Relaxed surfaces of Ta2BSb (Cmcm)

Miller indices refer to the conventional cell with roughly a = 3.3 Å, b = 23.3 Å, c = 3.2 Å. A slab's termination, or an adsorbate's site, needn't be the most stable one. Unless it was free, the lattice is the bulk crystal's, which may come from another functional.

A (010) slab with OH added as an adsorbate (B8HOSb8Ta16), relaxed in RPBE with the first 16 atoms held:
34
Lattice="0 6.9019 0 -6.7375 -3.451 0 0 0 23.7608" pbc="T T F"
Sb -5.895 0 6.12
Sb -2.527 0 6.12
Sb -5.895 3.451 6.12
Sb -2.527 3.451 6.12
Ta -4.211 -1.725 7.682
Ta -4.211 1.725 7.682
Ta -0.842 1.725 7.682
Ta -0.842 5.176 7.682
Ta -5.895 0 9.363
Ta -2.527 0 9.363
Ta -5.895 3.451 9.363
Ta -2.527 3.451 9.363
B -4.211 -1.725 10.086
B -4.211 1.725 10.086
B -0.842 1.725 10.086
B -0.842 5.176 10.086
B -5.9 -1.725 11.188
B -5.9 1.725 11.187
B -2.521 1.725 11.187
B -2.521 5.177 11.188
Ta -4.211 0.001 11.909
Ta -0.837 -0.001 11.918
Ta -4.21 3.451 11.856
Ta -0.847 3.45 11.918
Ta -5.862 -1.73 13.6
Ta -5.866 1.73 13.597
Ta -2.555 1.73 13.597
Ta -2.558 5.173 13.599
Sb -0.856 0 15.13
Sb -4.209 3.452 15.109
Sb -0.827 3.451 15.13
Sb -4.21 -0.001 15.296
O -4.198 3.596 17.166
H -4.189 2.701 17.549

A (010) slab with OH added as an adsorbate (B8HOSb8Ta16), relaxed in RPBE with the first 16 atoms held:
34
Lattice="0 6.9019 0 -6.7375 -3.451 0 0 0 23.7608" pbc="T T F"
Sb -5.895 0 6.12
Sb -2.527 0 6.12
Sb -5.895 3.451 6.12
Sb -2.527 3.451 6.12
Ta -4.211 -1.725 7.682
Ta -4.211 1.725 7.682
Ta -0.842 1.725 7.682
Ta -0.842 5.176 7.682
Ta -5.895 0 9.363
Ta -2.527 0 9.363
Ta -5.895 3.451 9.363
Ta -2.527 3.451 9.363
B -4.211 -1.725 10.086
B -4.211 1.725 10.086
B -0.842 1.725 10.086
B -0.842 5.176 10.086
B -5.887 -1.725 11.169
B -5.903 1.724 11.169
B -2.527 1.726 11.193
B -2.528 5.176 11.194
Ta -4.208 -0.001 11.906
Ta -0.845 0 11.904
Ta -4.209 3.451 11.905
Ta -0.845 3.451 11.905
Ta -5.818 -1.751 13.553
Ta -5.978 1.744 13.555
Ta -2.513 1.729 13.606
Ta -2.529 5.186 13.707
Sb -4.283 0.096 15.074
Sb -0.777 3.377 15.095
Sb -0.807 0.027 15.163
Sb -4.222 3.407 15.153
O -2.417 5.061 16.168
H -2.994 -1.276 16.721
